Relaxed point defects in W4Se4S4Mg3Cl6 (P3)

Each is one defect in a periodic cell, named by the atoms that it adds and removes. Nearby atoms may have rearranged, and its site needn't be the most stable one. Unless it was free, the lattice is the bulk crystal's, which may come from another functional.

One S vacancy (Cl42Mg21S27Se28W28), relaxed in r2SCAN+rVV10:
146
Lattice="-6.4195 0 12.71 -9.6293 -5.5595 -12.71 -3.2098 -16.6785 0" pbc="T T T"
S -12.841 -20.387 -11.198
S -11.232 -17.609 -11.197
S -11.241 -12.038 -11.183
Se -9.638 -9.263 -10.987
Cl -11.756 -20.385 -7.698
Cl -11.766 -16.684 -7.709
Cl -8.558 -14.827 -7.717
Cl -11.77 -12.976 -7.719
Cl -8.561 -11.115 -7.72
Cl -11.766 -9.265 -7.719
Cl -8.556 -7.407 -7.709
Cl -11.769 -5.556 -7.716
Mg -13.911 -20.385 -6.386
Mg -10.696 -18.536 -6.365
Mg -13.907 -16.676 -6.39
Mg -10.702 -14.826 -6.39
Mg -13.907 -12.975 -6.391
Mg -7.489 -12.974 -6.394
Mg -10.698 -11.116 -6.393
Mg -7.492 -9.265 -6.39
Mg -10.697 -7.414 -6.39
Mg -7.487 -5.554 -6.364
Cl -16.05 -20.383 -5.052
Cl -6.419 -14.823 -5.053
Cl -9.629 -12.971 -5.055
Cl -12.838 -11.119 -5.054
Cl -6.419 -11.119 -5.056
Cl -9.63 -9.266 -5.051
Cl -12.838 -7.411 -5.054
Cl -12.845 -18.531 -5.043
Cl -9.627 -16.673 -5.044
Cl -12.839 -14.825 -5.05
Cl -6.417 -7.418 -5.043
Cl -9.636 -5.56 -5.043
Cl -6.421 -3.706 -4.998
Se -11.187 -17.689 -1.689
Se -8.07 -17.687 -1.692
Se -14.431 -17.608 -1.725
Se -9.632 -14.861 -1.708
Se -16.053 -14.822 -1.721
Se -8.026 -12.054 -1.724
Se -14.447 -12.048 -1.719
Se -11.232 -12.049 -1.719
Se -4.817 -12.045 -1.728
Se -12.838 -9.263 -1.72
Se -6.423 -9.255 -1.729
Se -14.437 -6.485 -1.723
Se -11.204 -6.472 -1.707
Se -7.977 -6.404 -1.691
Se -4.861 -6.409 -1.691
Se -9.538 -3.708 -1.69
Se -3.306 -3.708 -1.693
Se -1.613 -0.938 -1.729
S -16.026 -20.387 -1.517
S -12.828 -14.842 -1.513
S -6.43 -14.845 -1.519
S -9.621 -9.251 -1.515
S -3.218 -9.248 -1.517
W -17.646 -19.461 -0.012
W -14.424 -19.454 -0.002
W -16.044 -16.68 -0.015
W -12.827 -16.697 0
W -9.625 -16.72 0.017
W -6.422 -16.698 -0.004
W -14.441 -13.906 -0.006
W -11.231 -13.908 -0.002
W -8.025 -13.913 -0.005
W -4.818 -13.905 -0.014
W -16.054 -11.117 -0.002
W -12.837 -11.12 -0.013
W -9.622 -11.116 -0.008
W -6.418 -11.118 -0.019
W -3.209 -11.114 -0.013
W -14.448 -8.338 -0.008
W -11.226 -8.335 -0.002
W -8.012 -8.323 -0.003
W -4.826 -8.327 -0.004
W -1.612 -8.331 -0.004
W -12.825 -5.556 -0.003
W -9.592 -5.541 0.018
W -3.241 -5.54 0.016
W -1.623 -2.781 -0.003
W -6.416 -5.457 0.062
W -7.934 -2.835 0.061
W -4.901 -2.832 0.064
S -14.437 -17.605 1.521
S -11.238 -17.646 1.548
S -8.009 -17.64 1.547
S -16.054 -14.827 1.518
S -9.631 -14.839 1.526
S -14.442 -12.052 1.519
S -8.019 -12.052 1.515
S -11.227 -12.043 1.519
S -4.812 -12.046 1.512
S -12.843 -9.264 1.518
S -6.423 -9.264 1.516
S -14.44 -6.483 1.517
S -11.221 -6.484 1.527
S -7.985 -6.475 1.548
S -4.846 -6.482 1.546
S -9.607 -3.683 1.548
S -3.238 -3.684 1.549
S -1.605 -0.935 1.517
Se -16.04 -20.381 1.722
Se -12.835 -14.836 1.725
Se -6.419 -14.838 1.72
Se -9.619 -9.26 1.723
Se -3.218 -9.262 1.721
Se -6.418 -3.708 1.852
Cl -14.985 -18.544 5.012
Cl -11.774 -16.679 4.995
Cl -8.556 -14.826 4.99
Cl -11.771 -12.975 4.989
Cl -5.347 -12.976 4.993
Cl -8.561 -11.117 4.988
Cl -11.767 -9.262 4.993
Cl -5.345 -9.266 4.991
Cl -8.563 -7.413 4.994
Cl -5.352 -5.559 4.995
Cl -11.777 -5.548 5.013
Cl -8.567 -3.707 5.006
Cl -5.352 -1.854 4.995
Mg -13.909 -16.676 6.323
Mg -7.488 -16.675 6.318
Mg -10.702 -14.826 6.316
Mg -7.487 -12.974 6.315
Mg -10.698 -11.116 6.315
Mg -7.492 -9.267 6.316
Mg -10.698 -7.414 6.324
Mg -7.489 -5.558 6.323
Mg -10.706 -3.707 6.347
Mg -4.282 -3.706 6.318
Mg -7.489 -1.855 6.323
Cl -12.837 -18.526 7.668
Cl -9.629 -16.676 7.656
Cl -9.629 -12.972 7.651
Cl -6.42 -11.119 7.654
Cl -9.628 -9.268 7.658
Cl -6.419 -7.415 7.656
Cl -9.627 -5.565 7.668
Cl -6.418 -3.706 7.66
Se -9.628 -14.83 10.981
Se -8.02 -12.045 10.983
Se -8.052 -6.468 11.003
S -6.437 -3.71 11.196
W -6.419 -0.004 12.692

One S vacancy (Cl42Mg21S27Se28W28, charge -1, atomic moments summing to 0.9 μB), relaxed in r2SCAN+rVV10:
146
Lattice="-6.4195 0 12.71 -9.6293 -5.5595 -12.71 -3.2098 -16.6785 0" pbc="T T T"
S -12.851 -20.394 -11.207
S -11.24 -17.616 -11.199
S -11.222 -12.051 -11.173
Se -9.64 -9.264 -10.993
Cl -11.752 -20.385 -7.702
Cl -11.766 -16.683 -7.717
Cl -8.558 -14.828 -7.726
Cl -11.772 -12.975 -7.726
Cl -8.561 -11.115 -7.73
Cl -11.765 -9.265 -7.727
Cl -8.555 -7.407 -7.717
Cl -11.767 -5.557 -7.725
Mg -13.909 -20.386 -6.392
Mg -10.695 -18.537 -6.367
Mg -13.907 -16.676 -6.399
Mg -10.702 -14.826 -6.397
Mg -13.908 -12.974 -6.4
Mg -7.488 -12.974 -6.404
Mg -10.698 -11.116 -6.402
Mg -7.491 -9.264 -6.399
Mg -10.695 -7.414 -6.398
Mg -7.485 -5.555 -6.366
Cl -16.051 -20.384 -5.062
Cl -12.847 -18.528 -5.055
Cl -9.628 -16.671 -5.052
Cl -12.841 -14.822 -5.06
Cl -6.418 -14.821 -5.063
Cl -9.629 -12.97 -5.067
Cl -12.838 -11.117 -5.066
Cl -6.419 -11.12 -5.068
Cl -9.629 -9.268 -5.062
Cl -12.837 -7.413 -5.066
Cl -6.415 -7.421 -5.053
Cl -9.635 -5.561 -5.051
Cl -6.417 -3.707 -4.999
Se -11.204 -17.688 -1.677
Se -8.085 -17.721 -1.682
Se -14.43 -17.613 -1.71
Se -9.635 -14.868 -1.707
Se -16.051 -14.829 -1.718
Se -14.443 -12.051 -1.72
Se -8.026 -12.052 -1.729
Se -11.229 -12.05 -1.723
Se -4.818 -12.047 -1.733
Se -12.836 -9.263 -1.725
Se -6.421 -9.247 -1.727
Se -14.438 -6.487 -1.728
Se -11.197 -6.467 -1.706
Se -7.948 -6.383 -1.673
Se -4.832 -6.412 -1.702
Se -9.541 -3.692 -1.671
Se -3.301 -3.74 -1.704
Se -1.624 -0.946 -1.732
S -16.027 -20.387 -1.514
S -6.439 -14.854 -1.526
S -12.83 -14.846 -1.508
S -3.216 -9.251 -1.516
S -9.616 -9.241 -1.52
W -17.654 -19.466 -0.016
W -14.433 -19.458 0.014
W -16.048 -16.683 -0.011
W -12.831 -16.692 0.016
W -9.643 -16.716 0.021
W -6.433 -16.709 -0.01
W -14.44 -13.906 -0.004
W -11.231 -13.904 -0.003
W -8.028 -13.913 -0.011
W -4.827 -13.91 -0.022
W -16.049 -11.122 -0.002
W -12.834 -11.118 -0.017
W -9.621 -11.109 -0.015
W -6.42 -11.116 -0.025
W -3.212 -11.118 -0.016
W -14.451 -8.341 -0.014
W -11.227 -8.333 -0.008
W -8.009 -8.314 -0.003
W -4.822 -8.325 -0.003
W -1.607 -8.338 0
W -12.831 -5.56 -0.006
W -3.218 -5.563 0.022
W -9.601 -5.535 0.023
W -4.906 -2.905 0.045
W -1.63 -2.791 -0.008
W -6.344 -5.446 0.062
W -7.991 -2.791 0.113
S -8.023 -17.662 1.526
S -14.447 -17.604 1.531
S -16.052 -14.831 1.521
S -9.629 -14.834 1.525
S -14.435 -12.051 1.518
S -8.02 -12.05 1.507
S -4.818 -12.052 1.504
S -11.223 -12.038 1.514
S -12.843 -9.264 1.512
S -6.424 -9.263 1.511
S -14.448 -6.487 1.511
S -11.226 -6.488 1.525
S -7.978 -6.463 1.535
S -3.238 -3.696 1.546
S -1.615 -0.941 1.506
S -11.243 -17.604 1.58
S -4.828 -6.494 1.557
S -9.645 -3.702 1.576
Se -16.057 -20.388 1.723
Se -12.837 -14.825 1.728
Se -6.426 -14.847 1.712
Se -9.617 -9.255 1.717
Se -3.218 -9.271 1.72
Se -6.439 -3.704 1.86
Cl -14.985 -18.547 5.009
Cl -11.775 -16.679 4.992
Cl -8.556 -14.826 4.981
Cl -11.77 -12.974 4.979
Cl -5.347 -12.977 4.984
Cl -8.56 -11.116 4.979
Cl -11.765 -9.261 4.983
Cl -5.345 -9.264 4.982
Cl -8.561 -7.413 4.984
Cl -5.351 -5.56 4.989
Cl -11.776 -5.546 5.008
Cl -8.565 -3.706 5.001
Cl -5.351 -1.855 4.988
Mg -13.91 -16.677 6.319
Mg -7.487 -16.676 6.308
Mg -10.701 -14.826 6.307
Mg -7.487 -12.975 6.306
Mg -10.698 -11.116 6.305
Mg -7.492 -9.265 6.306
Mg -10.696 -7.414 6.315
Mg -7.489 -5.557 6.312
Mg -10.704 -3.708 6.344
Mg -4.282 -3.706 6.308
Mg -7.488 -1.856 6.315
Cl -9.627 -16.677 7.645
Cl -9.629 -12.971 7.64
Cl -6.421 -11.117 7.642
Cl -9.627 -9.268 7.647
Cl -6.419 -7.415 7.644
Cl -12.834 -18.527 7.66
Cl -9.622 -5.568 7.656
Cl -6.415 -3.708 7.65
Se -9.633 -14.835 10.976
Se -8.02 -12.048 10.984
Se -8.04 -6.48 11.005
S -6.439 -3.715 11.193
W -6.427 -0.011 12.684
